Crystal record: CaSc2CO2 (I4/mmm)

The formula and the starting structure were drawn at random, so another structure may well be more stable.

GPAW relaxed the cell in PBE, with GPAW's PBE PAW data sets, plane waves to 800 eV, Gaussian smearing of 0.02 eV. That geometry also served for r2SCAN (VASP) and PBEsol (Quantum ESPRESSO). A copy was also relaxed with the machine-learned potential SevenNet-0.

Computing times, on virtual CPUs of a shared server
Method | k-points | One run
PBE (GPAW) | 6×6×6 | 2.5 min on 6 CPUs
PBEsol (Quantum ESPRESSO) | 6×6×6 | not given
r2SCAN (VASP) | 6×6×6 | not given
SevenNet-0 | n/a | under 1 s on 1 CPU
One run is the wall time to compute the 6-atom cell from scratch, at fixed geometry with those k-points, plus any analysis of its bands, orbitals and charges, which differs between methods.

The formation energy's elemental references include diamond-cubic C.

{"space_group": "I4/mmm (No. 139)", "abc_angstrom": [3.91, 3.91, 11.918], "angles": [90, 90, 90], "sites": [["C", "2a", 0, 0, 0], ["O", "4d", 0, 0.5, 0.25], ["Ca", "2b", 0, 0, 0.5], ["Sc", "4e", 0, 0, 0.1798]]}

Ca has 4 C at 2.76 Å; Sc has 1 C at 2.14 and 4 O at 2.13 Å.

Property | Method and value
Band gap (eV) | PBE gives 0.66, r2SCAN gives 0.96, PBEsol gives 0.58
Formation energy (eV/atom) | PBE gives −2.003, SevenNet-0 gives −2.071
Volume per atom (Å³) | PBE gives 15.18, SevenNet-0 gives 15.32
Bulk modulus (GPa) | SevenNet-0 gives 116
Harmonic-mean electron mass (m_e) | PBEsol gives 0.257
Shear modulus (GPa) | SevenNet-0 gives 41
Highest TO phonon at Γ (cm⁻¹) | SevenNet-0 gives 640

In PBE the gap is direct; the valence edge is mainly C p and Sc d.

At 0 K, PBE in the program ABINIT finds no imaginary vibration at the zone centre.